Relaxed surfaces of In4SbTe3 (I4/mmm)

Miller indices refer to the conventional cell with roughly a = 6.2 Å, c = 12.4 Å. A slab's termination, or an adsorbate's site, needn't be the most stable one. Unless it was free, the lattice is the bulk crystal's, which may come from another functional.

A (001) slab (12 In, 3 Sb and 9 Te atoms), relaxed in r2SCAN with the first 8 atoms held:
24
Lattice="6.1802 0 0 0 6.1802 0 0 0 29.8878" pbc="T T F"
Te 3.09 0 13.425
Te 0 3.09 13.425
In 3.09 3.09 13.365
In 0 0 13.484
Sb 0 0 16.522
In 3.09 0 16.522
In 0 3.09 16.522
Te 3.09 3.09 16.522
Te 3.09 0 6.997
Te 0 3.09 6.997
In 0 0 7.304
In 3.09 3.09 7.407
In 3.09 0 10.175
In 0 3.09 10.175
Te 0 0 10.345
Sb 3.09 3.09 10.364
In 0 0 19.583
Te 3.09 0 19.599
Te 0 3.09 19.599
In 3.09 3.09 19.826
In 3.09 0 22.607
In 0 3.09 22.607
Te 0 0 22.658
Sb 3.09 3.09 22.805

A (101) slab (24 In, 6 Sb and 18 Te atoms), relaxed in r2SCAN:
48
Lattice="6.1802 0 0 0 13.8465 0 0 0 30.9314" pbc="T T F"
Te 3.09 1.69 7.06
In 0 1.552 7.513
Te 3.09 11.118 8.269
Te 0 4.36 8.467
In 3.09 4.15 8.702
In 0 11.29 8.664
In 3.09 13.816 9.584
Sb 3.09 6.902 10.025
Sb 0 0.078 10.093
In 0 6.904 10.099
In 3.09 9.76 10.912
In 0 2.858 11.235
Te 0 9.717 11.28
Te 3.09 2.83 11.375
Te 3.09 12.47 12.619
In 3.09 5.583 12.663
Te 0 5.612 12.784
In 0 12.486 12.781
In 3.09 1.407 14.132
Te 0 1.472 14.115
Te 3.09 8.347 14.068
In 0 8.362 14.189
In 3.09 11.111 15.305
Sb 3.09 4.204 15.433
Sb 0 11.049 15.498
In 0 4.142 15.626
In 3.09 6.89 16.743
In 0 -0.001 16.799
Te 3.09 13.781 16.817
Te 0 6.906 16.864
Te 3.09 9.641 18.147
In 3.09 2.767 18.15
Te 0 2.783 18.313
In 0 9.67 18.268
Te 0 12.422 19.556
Te 3.09 5.536 19.652
In 3.09 12.395 19.696
In 0 5.492 20.02
Sb 3.09 1.328 20.839
In 3.09 8.349 20.832
Sb 0 8.35 20.906
In 0 1.437 21.347
In 0 11.103 22.229
In 3.09 3.963 22.268
Te 3.09 10.892 22.465
Te 0 4.135 22.663
In 3.09 13.701 23.418
Te 0 13.563 23.872

A (301) slab (48 In, 12 Sb and 36 Te atoms), relaxed in r2SCAN with the first 36 atoms held:
96
Lattice="6.1802 0 0 0 37.6826 0 0 0 26.5331" pbc="T T F"
Te 0 6.111 11.234
In 3.09 6.111 11.234
In 0 24.953 11.234
Te 3.09 24.953 11.234
Te 3.09 9.167 11.742
Te 0 28.009 11.742
In 0 9.226 11.752
In 3.09 28.067 11.752
Sb 0 12.223 12.25
In 3.09 12.223 12.25
In 0 31.064 12.25
Sb 3.09 31.064 12.25
In 0 15.22 12.749
In 3.09 34.061 12.749
Te 3.09 15.279 12.758
Te 0 34.12 12.758
Te 0 18.334 13.267
In 3.09 18.334 13.267
In 0 37.176 13.267
Te 3.09 37.176 13.267
Te 0 2.549 13.775
In 3.09 2.608 13.784
In 0 21.449 13.784
Te 3.09 21.39 13.775
In 0 5.605 14.283
Sb 3.09 5.605 14.283
Sb 0 24.446 14.283
In 3.09 24.446 14.283
In 3.09 8.602 14.781
Te 0 8.66 14.791
In 0 27.443 14.781
Te 3.09 27.502 14.791
In 0 11.716 15.299
Te 3.09 11.716 15.299
Te 0 30.557 15.299
In 3.09 30.557 15.299
Te 3.09 0.826 6.935
Te 3.09 22.543 7.348
In 0 0.872 7.418
Te 0 3.83 7.418
In 0 22.817 7.705
In 3.09 3.688 7.776
Sb 3.09 6.701 8.315
In 0 6.764 8.313
In 3.09 25.476 8.258
Sb 0 25.709 8.338
Te 0 9.802 8.517
Te 3.09 28.726 8.524
In 3.09 9.697 8.79
In 0 28.636 8.817
Te 3.09 12.757 9.008
Te 0 31.652 8.981
In 0 12.733 9.369
In 3.09 31.545 9.381
Te 0 15.736 9.476
Te 3.09 34.543 9.531
In 3.09 15.735 9.817
In 3.09 37.63 9.827
In 0 34.565 9.862
In 3.09 21.742 10.191
Sb 0 37.56 10.227
In 0 18.711 10.318
Sb 3.09 18.74 10.331
In 0 3.017 10.514
Te 0 21.887 10.626
Te 3.09 3.034 10.701
Te 0 14.793 15.832
Te 3.09 33.623 15.907
In 3.09 14.811 16.019
Sb 0 36.77 16.202
In 3.09 36.799 16.215
Sb 3.09 17.95 16.306
In 0 33.768 16.342
In 0 2.093 16.716
In 0 17.88 16.706
In 3.09 20.945 16.671
Te 0 20.967 17.002
Te 3.09 2.092 17.057
In 3.09 5.094 17.165
In 0 23.965 17.152
Te 0 5.071 17.525
Te 3.09 23.858 17.552
In 0 8.131 17.743
In 3.09 26.874 17.716
Te 3.09 8.026 18.016
Te 0 26.785 18.009
Sb 0 11.127 18.218
In 3.09 11.064 18.22
Sb 3.09 29.801 18.195
In 0 30.035 18.275
In 0 14.14 18.757
In 3.09 32.694 18.828
Te 3.09 13.998 19.115
In 3.09 16.956 19.115
Te 0 32.968 19.185
Te 0 17.002 19.598

A (301) slab (24 In, 6 Sb and 18 Te atoms), relaxed in r2SCAN with the first 20 atoms held:
48
Lattice="6.1802 0 0 -3.0901 18.8413 0 0 0 26.025" pbc="T T F"
In 0 11.716 10.726
Te 3.09 11.716 10.726
Te 0 14.772 11.234
In 3.09 14.831 11.244
In 0 17.828 11.742
Sb 3.09 17.828 11.742
In 0 1.984 12.241
Te 3.09 2.042 12.25
Te 0 5.098 12.758
In 3.09 5.098 12.758
In 0 8.212 13.276
Te 3.09 8.154 13.267
Sb 0 11.209 13.775
In 3.09 11.209 13.775
In 0 14.207 14.273
Te 3.09 14.265 14.283
Te 0 17.321 14.791
In 3.09 17.321 14.791
Te 0 1.535 15.299
In 3.09 1.594 15.308
Te 3.085 9.325 6.853
In -0.005 9.596 7.2
In 3.087 12.261 7.755
Sb -0.004 12.492 7.841
Te 3.089 15.506 8.02
In 0.003 15.42 8.315
Te -0.003 18.435 8.506
In 3.092 18.336 8.874
Te -0.001 2.505 8.982
In 3.088 2.547 9.288
In 3.084 8.537 9.702
In -0.003 5.487 9.809
Sb 3.087 5.52 9.821
Te -0.003 8.665 10.115
Sb 3.094 4.719 15.794
In 0.006 4.647 16.177
In 3.09 7.73 16.169
Te 0.004 7.726 16.485
In 0.003 10.723 16.666
Te 3.095 10.675 17.037
In 3.093 13.73 17.236
Te 0.003 13.627 17.52
In 0.004 16.669 17.713
Sb 3.096 16.719 17.71
In -0.002 0.887 18.238
In 3.093 3.62 18.544
Te 3.097 0.706 18.647
Te 0.005 3.753 19.053

A (105) slab (20 In, 5 Sb and 15 Te atoms), relaxed in r2SCAN with the first 16 atoms held:
40
Lattice="6.1802 0 0 -3.0901 16.6464 0 0 0 27.5658" pbc="T T F"
Te 0 8.042 11.77
In 3.09 8.042 11.77
Te 3.09 14.931 12.345
In 0 14.953 12.4
In 0 5.174 12.92
Sb 3.09 5.174 12.92
In 3.09 12.041 13.44
Te 0 12.063 13.495
Te 0 2.306 14.07
In 3.09 2.306 14.07
Te 3.09 9.195 14.645
In 0 9.217 14.701
Sb 0 16.084 15.22
In 3.09 16.084 15.22
In 3.09 6.305 15.74
Te 0 6.327 15.795
Te 3.092 2.933 7.282
In 0.001 2.544 7.414
Sb 3.091 16.28 8.088
In 3.091 0.011 8.284
Te 0.001 13.695 9.505
In 3.091 13.695 9.616
Te 0.002 3.985 10.033
In 3.091 3.86 10.123
Sb 3.09 10.889 10.623
In 0 1.003 10.732
In 0.001 10.924 10.73
Te 3.09 1.077 11.174
Te 3.09 13.293 16.407
In -0.001 13.297 16.482
In -0.001 3.43 16.774
Te 3.089 3.641 17.246
Sb -0.001 10.483 17.481
In 3.089 0.726 17.824
In 3.09 10.613 17.845
Te -0.001 0.848 18.286
In 3.09 14.556 19.138
Te -0.001 14.85 19.456
In -0.001 11.948 20.051
Te 3.089 11.999 20.587

A (101) slab (12 In, 3 Sb and 9 Te atoms), relaxed in r2SCAN with the first 8 atoms held:
24
Lattice="6.1802 0 0 -3.0901 6.9233 0 0 0 29.5488" pbc="T T F"
In 0 5.611 12.727
Te 3.09 5.558 12.7
In 0 1.406 14.083
Sb 3.09 1.406 14.083
In 3.09 4.125 15.439
Te 0 4.178 15.466
Te 0 0.027 16.848
In 3.09 0.027 16.848
Te 0 1.29 7.03
In 3.09 1.514 7.333
In 0 3.931 8.515
Sb 3.09 4.16 8.704
In 0 -0.001 9.709
Te 3.09 0.014 9.981
Te 0 2.749 11.319
In 3.09 2.764 11.312
Te 3.09 2.814 18.238
In 0 2.769 18.366
Sb 0 5.596 19.541
In 3.09 5.456 19.865
In 3.09 1.452 20.908
Te 0 1.272 21.11
In 0 4.078 22.126
Te 3.09 3.955 22.509

A (105) slab (40 In, 10 Sb and 30 Te atoms), relaxed in r2SCAN with the first 28 atoms held:
80
Lattice="6.1802 0 0 0 33.2928 0 0 0 25.8407" pbc="T T F"
Te 3.09 14.931 11.195
Te 0 31.578 11.195
In 0 14.953 11.25
In 3.09 31.6 11.25
In 0 5.174 11.77
Sb 3.09 5.174 11.77
Sb 0 21.82 11.77
In 3.09 21.82 11.77
In 3.09 12.041 12.29
Te 0 12.063 12.345
In 0 28.687 12.29
Te 3.09 28.709 12.345
Te 0 2.306 12.92
In 3.09 2.306 12.92
In 0 18.952 12.92
Te 3.09 18.952 12.92
Te 3.09 9.195 13.495
Te 0 25.841 13.495
In 0 9.217 13.55
In 3.09 25.863 13.55
Sb 0 16.084 14.07
In 3.09 16.084 14.07
In 0 32.73 14.07
Sb 3.09 32.73 14.07
Te 0 6.327 14.645
In 3.09 6.305 14.59
In 0 22.951 14.59
Te 3.09 22.973 14.645
Sb 0 32.719 6.826
In 3.09 32.968 7.197
Te 3.09 6.684 7.461
Te 0 23.333 7.509
In 0 6.618 7.818
In 3.09 23.3 7.854
Te 3.09 30.229 8.347
Te 0 13.791 8.351
In 0 30.299 8.447
In 3.09 13.469 8.524
Te 3.09 20.448 8.683
Te 0 3.766 8.794
In 3.09 4.122 9.02
In 0 20.718 9.039
In 0 0.84 9.364
In 0 11.077 9.542
Sb 0 27.505 9.515
Sb 3.09 10.704 9.589
In 3.09 27.544 9.633
Te 3.09 1.034 9.948
Te 0 17.693 9.937
In 3.09 7.823 10.239
In 3.09 17.886 10.216
In 0 24.542 10.265
Te 0 7.954 10.562
Te 3.09 24.662 10.598
Te 0 29.889 15.243
Te 3.09 13.304 15.279
In 0 3.372 15.625
In 0 13.435 15.601
In 3.09 30.009 15.576
Te 3.09 3.565 15.904
Te 0 20.224 15.893
In 0 27.007 16.207
In 3.09 10.181 16.299
Sb 0 10.554 16.251
Sb 3.09 27.046 16.326
In 3.09 20.418 16.476
In 3.09 0.54 16.802
In 0 17.136 16.821
Te 3.09 17.492 17.047
Te 0 0.81 17.158
In 0 7.789 17.317
In 3.09 24.252 17.393
Te 3.09 7.467 17.49
Te 0 24.321 17.493
In 3.09 14.64 18.023
In 0 31.25 17.987
Te 3.09 31.218 18.332
Te 0 14.574 18.38
In 0 21.583 18.644
Sb 3.09 21.832 19.015
